Relaxed surfaces of CoTcO3 (R3c)

Miller indices refer to the conventional cell with roughly a = 5.1 Å, c = 13.9 Å. A slab's termination, or an adsorbate's site, needn't be the most stable one. Unless it was free, the lattice is the bulk crystal's, which may come from another functional.

A (01-15) slab (10 Co, 30 O and 10 Tc atoms, net moment 1.2 μB), relaxed in r2SCAN with the first 20 atoms held:
50
Lattice="5.1187 0 0 2.5594 8.7125 0 0 0 25.8122" pbc="T T F"
O 1.597 0.597 10.744
Tc 2.559 2.325 10.88
Co 5.119 7.567 10.903
O 3.431 4.139 11.253
O 6.953 8.03 11.544
O 0.963 3.074 11.919
Co 5.119 1.331 12.078
Tc 5.119 4.802 12.055
O 4.247 6.616 12.428
O 3.285 1.794 12.719
O 6.715 5.551 13.094
Tc 2.559 7.279 13.23
Co 2.559 3.808 13.253
O 0.871 0.38 13.602
O 4.393 4.271 13.893
O 6.081 8.027 14.268
Tc 2.559 1.043 14.404
Co 5.119 6.285 14.427
O 1.688 2.857 14.777
O 3.285 6.747 15.068
O 4.268 5.393 6.867
O 3.71 2.385 7.299
Tc 3.226 4.127 7.691
O 1.731 5.287 7.875
O 0.862 0.703 8.114
Co 2.738 0.905 8.209
Co 5.241 2.642 8.473
Tc 5.139 5.972 8.483
O 5.995 7.898 8.815
O 1.857 3.067 9.185
O 3.567 6.843 9.494
Tc 2.607 8.555 9.636
Co 2.541 5.15 9.832
O 4.186 1.628 9.967
O 5.818 5.604 10.384
Co 5.1 0.017 15.498
O 4.124 1.776 15.544
Tc 5.173 3.485 15.604
O 6.066 5.347 15.911
O 1.802 0.361 16.159
O 3.583 4.226 16.844
Tc 2.573 5.991 16.901
O 6.871 7.862 17.069
Co 2.623 2.594 17.344
O 5.906 3.087 17.399
Tc 5.197 8.362 17.664
Co 5.259 4.902 17.829
O 4.265 6.723 17.822
O 1.776 5.515 18.506
O 2.689 1.079 18.69

A (11-20) slab (10 Co, 30 O and 10 Tc atoms), relaxed in r2SCAN:
50
Lattice="5.4823 0 0 0.7029 7.4674 0 0 0 26.6029" pbc="T T F"
O 0.21 1.788 7.295
O 3.931 4.439 7.464
O 2.493 6.767 7.548
Co 4.253 2.615 8.11
Tc 1.651 1.132 8.194
Co 4.453 6.315 8.245
Tc 2.271 4.937 8.28
O 2.107 3.042 8.841
O 3.656 0.723 8.973
O 5.999 5.531 9.164
O 0.91 0.726 9.929
O 3.216 5.504 9.874
O 4.847 3.033 10.034
Tc 4.52 1.162 10.708
Co 1.442 2.677 10.701
Tc 4.902 4.871 10.755
Co 1.691 6.402 10.79
O 5.17 6.775 11.461
O 1.199 4.441 11.621
O 2.91 1.77 11.686
O 0.174 1.764 12.332
O 3.946 4.441 12.447
O 2.445 6.778 12.587
Tc 1.791 1.154 13.287
Co 4.158 2.651 13.294
Tc 2.142 4.888 13.315
Co 4.51 6.385 13.309
O 2.094 3.044 14.016
O 3.595 0.707 14.156
O 0.525 5.498 14.271
O 3.262 5.504 14.917
O 0.848 0.707 14.982
O 4.819 3.041 15.142
Tc 4.551 1.138 15.848
Co 1.34 2.669 15.813
Tc 4.872 4.896 15.895
Co 1.793 6.41 15.902
O 5.199 6.768 16.569
O 2.865 1.771 16.729
O 1.262 4.46 16.675
O 5.648 1.798 17.439
O 4.009 4.457 17.631
O 2.459 6.777 17.762
Tc 1.92 1.203 18.323
Co 4.102 2.582 18.358
Tc 2.003 4.866 18.409
Co 4.606 6.35 18.493
O 3.58 0.705 19.139
O 2.143 3.034 19.056
O 0.563 5.522 19.308

A (01-12) slab (6 Co, 18 O and 6 Tc atoms, net moment 0.3 μB), relaxed in r2SCAN with the first 10 atoms held:
30
Lattice="5.1187 0 0 0 5.4823 0 0 0 24.2367" pbc="T T F"
O 3.431 1.207 10.954
O 4.247 3.948 10.954
Tc 0 2.149 11.394
Tc 2.559 4.89 11.394
O 0.963 0.529 12.012
O 1.597 3.271 12.012
Co 2.559 1.764 12.902
Co 0 4.506 12.902
O 4.393 2.457 13.283
O 3.285 5.198 13.283
O 1.609 0.742 7.196
O 0.942 3.488 7.196
Tc 0.102 1.816 7.718
Tc 2.444 4.561 7.736
O 4.115 0.196 8.196
O 3.551 2.941 8.201
Co 5.046 4.172 9.144
Co 2.625 1.443 9.152
O 0.777 2.114 9.544
O 1.781 4.85 9.529
O 1.689 1.561 14.657
O 0.868 4.303 14.658
Tc 0.001 2.514 15.187
Tc 2.556 5.255 15.189
O 4.186 0.873 15.843
O 3.49 3.614 15.845
Co 2.34 2.177 16.604
Co 0.215 4.917 16.604
O 1.864 0.323 16.955
O 0.693 3.064 16.955

A (11-23) slab (10 Co, 30 O and 10 Tc atoms), relaxed in r2SCAN with the first 15 atoms held:
50
Lattice="5.4823 0 0 2.3897 8.5378 0 0 0 25.3955" pbc="T T F"
O 4.299 0.244 10.683
Tc 2.501 0.835 11.46
Co 4.506 6.411 11.697
O 0.881 1.43 12.436
O 2.457 6.897 12.356
Tc 5.242 3.136 12.579
O 1.558 4.112 12.564
O 3.622 2 12.714
Co 4.857 0.175 12.816
O 5.198 7.894 12.841
O 4.299 4.847 12.921
Tc 2.501 5.438 13.698
Co 2.116 2.477 13.936
O 5.55 2.962 14.595
O 6.363 6.034 14.675
Co 6.647 5.974 7.66
O 4.807 6.302 7.927
O 3.186 0.83 8.143
O 0.667 1.291 8.235
O 3.881 3.416 8.152
Tc 2.208 2.467 8.317
O 6.611 4.185 8.343
Co 4.098 8.041 8.331
O 2.24 7.2 8.408
Co 4.678 1.641 9.192
Tc 4.825 4.766 9.195
O 2.359 2.356 10.209
O 3.241 5.338 10.241
Tc 2.167 7.076 10.337
O 3.934 8.047 10.36
O 6.002 5.922 10.489
O 5.159 3.204 10.552
Co 1.648 4.166 10.588
O 4.624 0.176 14.833
Tc 5.229 7.743 14.8
O 3.612 6.577 14.953
O 1.883 0.898 15.1
O 2.881 3.914 15.081
Co 4.87 4.753 15.059
Tc 5.582 1.492 16.022
Co 2.145 7.06 16.236
O 3.934 1.995 16.946
O 5.376 7.412 16.89
Tc 2.972 3.716 17.027
O 0.456 0.013 17.248
Co 2.317 0.766 17.161
O 1.372 2.603 17.17
O 1.781 5.309 17.291
Tc 5.438 5.606 17.482
O 4.207 4.608 18.333
